Relaxed crystal structures

Sr2ErRuO6 (P21/c), relaxed in r2SCAN:
{"group": "P2_1/c", "cell": {"a": 5.748, "b": 5.774, "c": 9.936, "beta": 125.05}, "sites": [["Sr", "4e", 0.2574, 0.0308, 0.7507], ["Er", "2a", 0, 0, 0], ["Ru", "2d", 0.5, 0, 0.5], ["O", "4e", 0.1966, 0.015, 0.2651], ["O", "4e", 0.268, 0.7031, 0.0357], ["O", "4e", 0.3362, 0.2306, 0.0369]]}

Li2RuNbO6 (Pc), relaxed in r2SCAN:
{"group": "Pc", "cell": {"a": 7.464, "b": 5.057, "c": 5.378, "beta": 85.16}, "sites": [["Li", "2a", 0.28, 0.7459, 0.56], ["Li", "2a", 0.7935, 0.2488, 0.055], ["Ru", "2a", 0.0037, 0.7535, 0.9751], ["Nb", "2a", 0.5057, 0.2506, 0.4964], ["O", "2a", 0.924, 0.9451, 0.2737], ["O", "2a", 0.0526, 0.4395, 0.1592], ["O", "2a", 0.2379, 0.8837, 0.9567], ["O", "2a", 0.4161, 0.4433, 0.7801], ["O", "2a", 0.5478, 0.9207, 0.6436], ["O", "2a", 0.7441, 0.375, 0.4664]]}

Li2RuVO6 (Pc), relaxed in r2SCAN:
{"group": "Pc", "cell": {"a": 7.187, "b": 4.99, "c": 5.325, "beta": 85.26}, "sites": [["Li", "2a", 0.283, 0.7547, 0.56], ["Li", "2a", 0.7688, 0.255, 0.049], ["Ru", "2a", -0.0095, 0.7528, 0.9634], ["V", "2a", 0.4919, 0.245, 0.5163], ["O", "2a", 0.9125, 0.9362, 0.2686], ["O", "2a", 0.0407, 0.4318, 0.1405], ["O", "2a", 0.2369, 0.8747, 0.9445], ["O", "2a", 0.4146, 0.4375, 0.7635], ["O", "2a", 0.5371, 0.9455, 0.6437], ["O", "2a", 0.7206, 0.3716, 0.4485]]}

NaLiRuNbO6 (Pc), relaxed in r2SCAN:
{"group": "Pc", "cell": {"a": 7.617, "b": 5.262, "c": 5.396, "beta": 88.4}, "sites": [["Na", "2a", 0.258, 0.7387, 0.51], ["Li", "2a", 0.7914, 0.2532, 0.0647], ["Ru", "2a", 1.0057, 0.7512, 1.0083], ["Nb", "2a", 0.5165, 0.2491, 0.4979], ["O", "2a", 0.9424, 0.9514, 0.3055], ["O", "2a", 0.0422, 0.4594, 0.2176], ["O", "2a", 0.2447, 0.8393, 0.996], ["O", "2a", 0.4505, 0.4646, 0.763], ["O", "2a", 0.5544, 0.935, 0.6619], ["O", "2a", 0.7539, 0.3582, 0.4896]]}

Li2RuNbO6 (P2/c), relaxed in r2SCAN:
{"group": "P2/c", "cell": {"a": 4.909, "b": 8.488, "c": 5.138, "beta": 89.67}, "sites": [["Li", "2e", 0, 0.6874, 0.25], ["Li", "2f", 0.5, 0.8116, 0.25], ["Ru", "2e", 0, 0.0923, 0.25], ["Nb", "2f", 0.5, 0.4011, 0.25], ["O", "4g", 0.2024, 0.0745, 0.5694], ["O", "4g", 0.2446, 0.2484, 0.1012], ["O", "4g", 0.2969, 0.4173, 0.5781]]}

Li2RuNbO6 (R-3), relaxed in r2SCAN:
{"group": "R-3", "cell": {"a": 5.167, "c": 28.051}, "sites": [["Li", "6c", 0, 0, 0.0697], ["Li", "6c", 0, 0, 0.4315], ["Nb", "6c", 0, 0, 0.1792], ["Ru", "6c", 0, 0, 0.3305], ["O", "18f", 0.3144, 0.0227, 0.1275], ["O", "18f", 0.3236, 0.0321, 0.629]]}
